Relaxed crystal structures

Ba3BiO5 (P4/m), relaxed in r2SCAN+rVV10:
{"group": "P4/m", "cell": {"a": 5.963, "c": 9.676}, "sites": [["Bi", "1a", 0, 0, 0], ["Bi", "1c", 0.5, 0.5, 0], ["Ba", "4i", 0, 0.5, 0.2223], ["Ba", "1b", 0, 0, 0.5], ["Ba", "1d", 0.5, 0.5, 0.5], ["O", "4j", 0.2936, 0.1873, 0], ["O", "2g", 0, 0, 0.2292], ["O", "2h", 0.5, 0.5, 0.2404], ["O", "2f", 0, 0.5, 0.5]]}

Ba3BiO5 (P21/c), relaxed in r2SCAN+rVV10:
{"group": "P2_1/n", "cell": {"a": 6.212, "b": 6.023, "c": 18.691, "beta": 89.82}, "sites": [["Bi", "2a", 0, 0, 0], ["Bi", "2d", 0, 0, 0.5], ["Ba", "4e", 0.0155, 0.507, 0.1095], ["Ba", "4e", 0.0105, 0.5165, 0.39], ["Ba", "4e", 0.9719, 0.028, 0.2486], ["O", "4e", 0.9423, 0.4753, 0.2507], ["O", "4e", 0.0574, 1.0012, 0.1132], ["O", "4e", 0.0648, 0.9745, 0.3774], ["O", "4e", 0.2528, 0.2272, 0.9826], ["O", "4e", 0.7767, 0.2588, 0.0132]]}

Ba3BiO5 (P21), relaxed in r2SCAN+rVV10:
{"group": "P2_1", "cell": {"a": 6.182, "b": 6.052, "c": 18.789, "beta": 89.85}, "sites": [["Bi", "2a", 0.746, -0.0001, 0.1191], ["Bi", "2a", 0.2525, 0.5, 0.1196], ["Ba", "2a", 0.7587, 0.488, 0.0002], ["Ba", "2a", 0.7644, 0.512, 0.2249], ["Ba", "2a", 0.2399, 0.0148, 0.2255], ["Ba", "2a", 0.7225, 0.0344, 0.3654], ["Ba", "2a", 0.2817, 0.5345, 0.3665], ["Ba", "2a", 0.7803, 0.535, 0.5001], ["O", "2a", 0.6758, 0.0072, 0.0101], ["O", "2a", 0.0013, 0.2269, 0.1026], ["O", "2a", 0.4932, 0.7733, 0.1384], ["O", "2a", 0.5263, 0.2597, 0.1382], ["O", "2a", 0.9715, 0.742, 0.1025], ["O", "2a", 0.809, 0.9914, 0.2317], ["O", "2a", 0.1929, 0.4866, 0.2351], ["O", "2a", 0.6921, 0.4675, 0.3646], ["O", "2a", 0.312, 0.9701, 0.364], ["O", "2a", 0.8113, 0.9654, 0.499]]}

Ba3BiO5 (C2), relaxed in r2SCAN+rVV10:
{"group": "I2", "cell": {"a": 6.18, "b": 6.049, "c": 56.349, "beta": 89.83}, "sites": [["Bi", "2a", 0, -0.0008, 0], ["Bi", "2b", 0.5, 0.5, 0], ["Bi", "4c", 0.9983, 0.0033, 0.078], ["Bi", "4c", 0.5038, 0.504, 0.0782], ["Ba", "4c", 0.0084, 0.4973, 0.0387], ["Ba", "4c", 0.4943, 0.9992, 0.0384], ["Ba", "4c", 0.0162, 0.5108, 0.1133], ["Ba", "4c", 0.4907, 0.0166, 0.1135], ["Ba", "4c", 0.974, 0.0353, 0.1603], ["Ba", "4c", 0.5334, 0.5355, 0.1607], ["Ba", "4c", 0.0318, 0.5359, 0.205], ["Ba", "4c", 0.4708, 0.0362, 0.205], ["Ba", "4c", 0.9694, 0.037, 0.2499], ["O", "4c", 0.2616, 0.2554, 0.0067], ["O", "4c", 0.2612, 0.744, 0.0069], ["O", "4c", 0.9309, 0.0022, 0.0408], ["O", "4c", 0.5772, 0.5015, 0.0363], ["O", "4c", 0.2477, 0.2358, 0.0726], ["O", "4c", 0.7493, 0.7731, 0.0842], ["O", "4c", 0.7734, 0.2583, 0.0835], ["O", "4c", 0.2282, 0.7504, 0.0731], ["O", "4c", 0.058, 0.9998, 0.1156], ["O", "4c", 0.4447, 0.4866, 0.1171], ["O", "4c", 0.9453, 0.4691, 0.1598], ["O", "4c", 0.5622, 0.9724, 0.1596], ["O", "4c", 0.0609, 0.9673, 0.205], ["O", "4c", 0.44, 0.4656, 0.2055], ["O", "4c", 0.9405, 0.4686, 0.2501]]}

Ba3BiO5 (P-1), relaxed in r2SCAN+rVV10:
{"group": "P-1", "cell": {"a": 8.516, "b": 6.359, "c": 7.483, "alpha": 63.54, "beta": 71.77, "gamma": 85.06}, "sites": [["Bi", "1a", 0, 0, 0], ["Bi", "1d", 0.5, 0, 0], ["Ba", "2i", 0.2584, 0.5285, -0.0091], ["Ba", "2i", 0.1311, 0.7853, 0.4356], ["Ba", "2i", 0.64, 0.7752, 0.4389], ["O", "2i", 0.2563, 0.0897, -0.001], ["O", "2i", 0.8707, 0.0926, 0.2812], ["O", "2i", 0.994, 0.606, 0.2503], ["O", "2i", 0.4709, 0.1318, 0.2297], ["O", "2i", 0.42, 0.652, 0.2508]]}
